Relaxed crystal structures

K2ZrV2O8 (P-3), relaxed in r2SCAN:
{"group": "P-3", "cell": {"a": 5.429, "c": 9.099}, "sites": [["K", "2d", "1/3", "2/3", 0.3367], ["Zr", "1a", 0, 0, 0], ["V", "2d", "1/3", "2/3", 0.8091], ["O", "2d", "1/3", "2/3", 0.6273], ["O", "6g", 0.0609, 0.3395, 0.8662]]}

K2ZrO3 (Cmcm), relaxed in r2SCAN:
{"group": "Cmcm", "cell": {"a": 10.389, "b": 7.064, "c": 5.869}, "sites": [["K", "8g", 0.1652, 0.6417, 0.25], ["Zr", "4c", 0, 0.0919, 0.25], ["O", "4c", 0, 0.3607, 0.25], ["O", "8e", 0.1298, 0, 0]]}

K2O2 (Immm), relaxed in r2SCAN:
{"group": "Immm", "cell": {"a": 4.006, "b": 6.71, "c": 5.638}, "sites": [["K", "4g", 0, 0.2607, 0], ["O", "4i", 0, 0, 0.3663]]}
